Relaxed structures: Pnma LaInO3(001) on Pna21 BiInO3(010)

1 cell of LaInO3(001) on 1 of BiInO3(010), with [100] along [100]; the film is strained by +1.2% and +0.5% in the plane and −0.8% along its normal. The learned potential PET-MAD placed the film on the substrate, for up to three pairs of terminations. DFT then relaxed up to 6 Å on each side of the interface, with the rest of the substrate held and the rest of the film rigid, and the same atoms of each slab alone.

The interface (14 Bi, 28 In, 14 La and 84 O atoms), relaxed in r2SCAN+rVV10:
140
Lattice="5.9716 0 0 0 8.3225 0 0 0 51.84" pbc="T T F"
O 4.521 7.03 6.739
O 4.237 1.939 6.883
O 5.772 4.326 7.258
Bi 3.586 3.946 7.442
Bi 3.062 8.303 7.408
In 0.149 6.371 7.802
In 0.108 2.243 7.854
O 0.465 0.245 8.437
O 2.163 6.227 8.398
O 1.917 2.888 8.661
O 4.623 3.124 9.329
O 3.402 0.262 9.586
O 5.121 6.324 9.71
In 3.037 6.462 10.34
In 2.985 2.256 10.399
Bi 5.676 0.025 10.48
Bi 0.399 4.254 10.459
O 2.676 4.474 11.098
O 0.992 2.202 11.304
O 1.297 7.114 11.501
O 4.215 7.118 12.12
O 3.966 2.22 12.316
O 5.694 4.45 12.57
Bi 2.635 0.013 13.221
In 5.971 2.306 13.215
Bi 3.336 4.175 13.206
In 0.001 6.467 13.211
O 0.278 0.289 13.857
O 2.005 6.381 14.111
O 1.757 2.957 14.307
O 4.743 2.957 14.929
O 4.991 6.381 15.125
O 3.264 0.289 15.38
Bi 5.621 0.013 16.015
In 2.985 2.306 16.021
Bi 0.35 4.175 16.03
In 2.987 6.467 16.025
O 2.708 4.45 16.666
O 0.981 2.22 16.92
O 1.229 7.118 17.117
O 4.215 7.118 17.738
O 3.966 2.22 17.934
O 5.694 4.45 18.189
Bi 2.635 0.013 18.839
In 5.971 2.306 18.834
Bi 3.336 4.175 18.825
In 0.001 6.467 18.83
O 0.278 0.289 19.475
O 2.005 6.381 19.729
O 1.757 2.957 19.926
O 4.747 2.957 20.543
O 4.973 6.394 20.727
O 3.257 0.287 20.984
Bi 5.612 0.003 21.615
In 2.99 2.299 21.629
In 2.973 6.469 21.64
Bi 0.354 4.168 21.652
O 2.718 4.447 22.288
O 0.989 2.229 22.515
O 1.207 7.096 22.708
O 4.171 7.094 23.353
O 3.966 2.212 23.535
O 5.707 4.44 23.809
In 0.015 2.289 24.421
Bi 3.354 4.155 24.408
In 5.937 6.502 24.41
Bi 2.611 8.311 24.492
O 0.29 0.287 25.043
O 1.95 6.328 25.389
O 1.767 2.955 25.548
O 4.858 2.824 26.194
O 5.008 6.168 26.3
O 3.285 0.243 26.607
In 3.032 2.341 27.22
La 0.362 4.419 27.182
In 3.077 6.442 27.239
La 5.699 0.209 27.367
O 2.759 4.417 27.88
O 1.255 1.818 28.349
O 1.277 6.976 28.375
O 4.217 1.815 28.962
O 4.222 6.981 28.994
O 5.748 4.389 29.462
La 2.705 0.24 29.974
In 0.045 2.307 30.077
In 0.053 6.476 30.087
La 3.36 4.393 30.195
O 0.312 0.233 30.711
O 1.848 2.809 31.184
O 1.84 5.959 31.198
O 4.834 2.803 31.816
O 4.831 5.972 31.814
O 3.299 0.227 32.277
La 0.366 4.389 32.822
In 3.026 2.307 32.917
In 3.025 6.471 32.916
La 5.686 0.228 33.013
O 2.753 4.389 33.556
O 1.219 1.813 34.02
O 1.216 6.963 34.018
O 4.206 1.811 34.653
O 4.202 6.965 34.653
O 5.739 4.388 35.117
La 2.699 0.227 35.66
In 0.04 2.307 35.756
In 0.038 6.47 35.756
La 3.351 4.388 35.85
O 0.312 0.228 36.395
O 1.847 2.801 36.857
O 1.848 5.976 36.856
O 4.834 2.803 37.493
O 4.831 5.972 37.492
O 3.299 0.227 37.954
La 0.366 4.389 38.499
In 3.026 2.307 38.595
In 3.025 6.471 38.593
La 5.686 0.228 38.69
O 2.753 4.389 39.233
O 1.219 1.813 39.698
O 1.216 6.963 39.695
O 4.233 1.768 40.31
O 4.23 7.01 40.311
O 5.721 4.388 40.81
La 2.684 0.23 41.311
In 0.021 2.316 41.441
In 0.019 6.462 41.44
La 3.364 4.387 41.579
O 0.338 0.226 42.085
O 1.917 2.667 42.35
O 1.909 6.094 42.354
O 4.82 2.769 43.225
O 4.811 5.999 43.216
O 3.408 0.226 43.916
In 2.927 2.312 44.198
In 2.926 6.468 44.195
La 5.922 0.239 44.349
La 0.404 4.395 44.338
O 2.793 4.388 44.58
O 1.044 2.119 45.106
O 1.042 6.668 45.099

The strained slab of Pnma LaInO3(001) alone (14 In, 14 La and 42 O atoms), relaxed in r2SCAN+rVV10:
70
Lattice="5.9716 0 0 0 8.3225 0 0 0 32" pbc="T T F"
O 5.024 2.504 6.661
O 5.022 6.273 6.658
O 3.27 0.227 7.123
La 5.668 0.228 7.45
La 0.138 4.39 7.394
In 3.135 2.299 7.561
In 3.135 6.476 7.559
O 2.631 4.387 7.82
O 1.247 1.835 8.535
O 1.244 6.936 8.532
O 4.135 1.931 9.399
O 4.132 6.839 9.399
O 5.714 4.387 9.674
La 2.691 0.226 10.204
In 0.056 2.306 10.311
In 0.055 6.468 10.31
La 3.354 4.388 10.443
O 0.319 0.225 10.923
O 1.825 2.833 11.434
O 1.823 5.941 11.433
O 4.835 2.801 12.059
O 4.832 5.971 12.057
O 3.3 0.226 12.52
La 0.367 4.387 13.065
In 3.027 2.305 13.16
In 3.026 6.47 13.159
La 5.687 0.226 13.255
O 2.754 4.388 13.799
O 1.22 1.812 14.263
O 1.217 6.961 14.261
O 4.207 1.809 14.896
O 4.204 6.963 14.896
O 5.739 4.387 15.36
La 2.7 0.225 15.903
In 0.041 2.306 15.999
In 0.039 6.469 15.999
La 3.352 4.387 16.093
O 0.313 0.226 16.639
O 1.848 2.8 17.1
O 1.849 5.975 17.099
O 4.835 2.801 17.736
O 4.832 5.971 17.735
O 3.3 0.226 18.197
La 0.367 4.387 18.742
In 3.027 2.305 18.837
In 3.026 6.47 18.836
La 5.687 0.226 18.933
O 2.754 4.388 19.476
O 1.22 1.812 19.941
O 1.217 6.961 19.938
O 4.234 1.766 20.553
O 4.231 7.009 20.554
O 5.722 4.386 21.053
La 2.685 0.229 21.554
In 0.022 2.315 21.684
In 0.02 6.46 21.683
La 3.365 4.386 21.822
O 0.339 0.225 22.328
O 1.918 2.666 22.593
O 1.91 6.093 22.597
O 4.821 2.767 23.468
O 4.812 5.997 23.459
O 3.409 0.224 24.159
In 2.928 2.311 24.441
In 2.927 6.467 24.438
La 5.923 0.237 24.592
La 0.405 4.394 24.581
O 2.794 4.387 24.823
O 1.045 2.118 25.349
O 1.043 6.666 25.342
